Relaxed point defects in NiRe7Si8 (R3)

Each is one defect in a periodic cell, named by the atoms that it adds and removes. Nearby atoms may have rearranged, and its site needn't be the most stable one. Unless it was free, the lattice is the bulk crystal's, which may come from another functional.

One Re vacancy (Ni4Re27Si32), relaxed in r2SCAN:
63
Lattice="0 7.762 5.4587 6.7221 -3.881 5.4587 6.7221 3.881 -5.4587" pbc="T T T"
Ni 6.722 3.881 -4.299
Si 7.832 2.535 -2.315
Si 5.001 3.593 -2.315
Si 7.333 5.515 -2.315
Re 3.355 1.943 -1.621
Re 10.084 1.934 -1.621
Re 6.727 7.766 -1.621
Re 5.987 2.424 -0.323
Re 8.352 3.973 -0.323
Re 5.828 5.246 -0.323
Si 4.454 0.586 0.364
Si 11.179 0.57 0.383
Si 8.32 1.638 0.351
Si 1.626 1.677 0.383
Si 3.98 3.619 0.351
Si 10.71 3.564 0.364
Si 7.866 6.386 0.351
Si 5.002 7.493 0.364
Si 7.362 9.396 0.383
Ni 6.685 -0.007 1.133
Ni 10.108 5.793 1.133
Ni 3.373 5.857 1.133
Si 6.722 3.881 1.744
Re 5.054 2.014 2.291
Re 9.174 3.37 2.291
Re 5.939 6.259 2.291
Re 2.544 0.493 2.365
Re 9.233 0.526 2.355
Re 11.745 1.957 2.365
Re 2.561 3.384 2.355
Re 8.373 7.733 2.355
Re 5.877 9.193 2.365
Si 7.808 -1.326 3.132
Si 1.67 5.544 3.132
Si 10.689 7.424 3.132
Si 5.01 -0.251 3.156
Si 7.333 1.789 3.157
Si 4.604 4.398 3.157
Si 11.157 4.464 3.156
Si 8.229 5.457 3.157
Si 4 7.43 3.156
Si 3.408 1.93 4.263
Si 10.068 1.987 4.263
Si 6.69 7.726 4.263
Re 5.981 -1.505 5.097
Re 8.391 0.118 5.091
Re 5.808 1.416 5.112
Re 2.629 4.317 5.091
Re 9.314 4.322 5.112
Re 5.045 5.905 5.112
Re 11.758 5.932 5.097
Re 2.428 7.216 5.097
Re 9.146 7.208 5.091
Si 7.833 2.527 5.82
Si 4.994 3.596 5.82
Si 7.339 5.52 5.82
Si 6.741 0.004 6.939
Si 3.355 5.803 6.939
Si 10.07 5.836 6.939
Re 5.924 2.433 7.804
Re 8.375 3.913 7.804
Re 5.867 5.297 7.804
Si 6.722 3.881 9.748

One Ni vacancy (Ni3Re28Si32), relaxed in r2SCAN:
63
Lattice="0 7.762 5.4587 6.7221 -3.881 5.4587 6.7221 3.881 -5.4587" pbc="T T T"
Si 7.816 2.574 -2.365
Si 5.043 3.587 -2.365
Si 7.307 5.482 -2.365
Re 3.37 1.928 -1.634
Re 10.09 1.955 -1.634
Re 6.707 7.761 -1.634
Re 5.981 2.383 -0.357
Re 8.39 3.988 -0.357
Re 5.795 5.272 -0.357
Si 11.294 0.542 0.376
Si 4.451 0.572 0.376
Si 1.544 1.591 0.376
Si 8.345 1.666 0.357
Si 3.992 3.584 0.357
Si 10.724 3.569 0.376
Si 7.829 6.394 0.357
Si 4.992 7.503 0.376
Si 7.328 9.51 0.376
Ni 6.718 0.005 1.163
Ni 3.367 5.823 1.163
Ni 10.081 5.816 1.163
Si 6.722 3.881 1.489
Re 9.268 0.489 2.339
Re 5.028 1.983 2.335
Re 2.512 3.372 2.339
Re 9.213 3.363 2.335
Re 5.926 6.297 2.335
Re 8.387 7.781 2.339
Re 2.57 0.524 2.364
Re 11.706 1.964 2.364
Re 5.89 9.156 2.364
Si 5.022 -0.261 3.14
Si 11.159 4.48 3.14
Si 3.985 7.424 3.14
Si 7.833 -1.354 3.152
Si 7.339 1.612 3.161
Si 4.449 4.481 3.161
Si 1.633 5.536 3.152
Si 8.378 5.549 3.161
Si 10.7 7.46 3.152
Re 6.722 3.881 3.836
Si 10.062 1.932 4.29
Si 3.364 1.963 4.29
Si 6.74 7.748 4.29
Re 5.993 -1.499 5.049
Re 11.746 5.94 5.049
Re 2.427 7.202 5.049
Re 8.397 0.091 5.122
Re 5.786 1.413 5.122
Re 2.602 4.325 5.122
Re 9.328 4.304 5.122
Re 5.053 5.926 5.122
Re 9.167 7.227 5.122
Si 7.841 2.497 5.835
Si 4.964 3.604 5.835
Si 7.361 5.542 5.835
Si 6.688 -0.03 6.928
Si 10.126 5.807 6.928
Si 3.352 5.866 6.928
Re 5.921 2.467 7.818
Re 8.347 3.894 7.818
Re 5.898 5.281 7.818
Si 6.722 3.881 9.915

One Si vacancy (Ni4Re28Si31), relaxed in r2SCAN:
63
Lattice="0 7.762 5.4587 6.7221 -3.881 5.4587 6.7221 3.881 -5.4587" pbc="T T T"
Ni 6.726 3.863 -4.353
Si 7.816 2.533 -2.361
Si 5.028 3.583 -2.361
Si 7.332 5.473 -2.36
Re 3.359 1.907 -1.669
Re 10.104 1.925 -1.669
Re 6.715 7.757 -1.669
Re 5.973 2.357 -0.39
Re 8.407 3.963 -0.39
Re 5.798 5.268 -0.39
Si 11.274 0.524 0.304
Si 1.56 1.594 0.304
Si 7.343 9.471 0.305
Si 4.48 0.544 0.352
Si 8.349 1.648 0.355
Si 3.997 3.564 0.354
Si 10.723 3.578 0.352
Si 7.832 6.376 0.355
Si 4.974 7.466 0.352
Ni 6.739 -0.024 1.156
Ni 3.353 5.793 1.157
Ni 10.084 5.819 1.157
Si 6.725 3.863 1.443
Re 2.568 0.489 2.314
Re 9.283 0.468 2.323
Re 5.025 1.944 2.317
Re 11.726 1.95 2.314
Re 2.507 3.345 2.323
Re 9.239 3.35 2.317
Re 5.913 6.296 2.318
Re 8.387 7.776 2.323
Re 5.882 9.151 2.314
Si 5.044 -0.295 3.106
Si 7.343 1.595 3.137
Si 4.453 4.462 3.137
Si 11.168 4.485 3.106
Si 8.381 5.532 3.138
Si 3.966 7.399 3.106
Si 7.787 -1.418 3.166
Si 1.622 5.585 3.166
Si 10.768 7.422 3.165
Re 6.726 3.863 3.801
Si 3.371 1.918 4.263
Si 10.088 1.93 4.263
Si 6.719 7.741 4.263
Re 5.967 -1.483 5.059
Re 8.412 0.079 5.078
Re 5.793 1.388 5.108
Re 2.606 4.294 5.077
Re 9.335 4.292 5.107
Re 5.049 5.908 5.107
Re 11.735 5.879 5.06
Re 2.475 7.192 5.059
Re 9.16 7.215 5.077
Si 7.854 2.476 5.793
Si 4.96 3.58 5.793
Si 7.363 5.534 5.793
Si 6.736 -0.031 6.9
Si 3.348 5.801 6.9
Si 10.092 5.819 6.9
Re 5.991 2.462 7.773
Re 8.307 3.927 7.773
Re 5.88 5.201 7.773
